Relaxed crystal structures

U2CrMn3 (Ama2), relaxed in PBE:
{"group": "Ama2", "cell": {"a": 8.713, "b": 9.131, "c": 4.372}, "sites": [["U", "8c", 0.0601, 0.3273, 0], ["Mn", "4a", 0, 0, 0.013], ["Mn", "4b", 0.25, 0.8278, -0.01], ["Cr", "4b", 0.25, 0.0783, 0.2584], ["Mn", "4b", 0.25, 0.077, 0.7441]]}
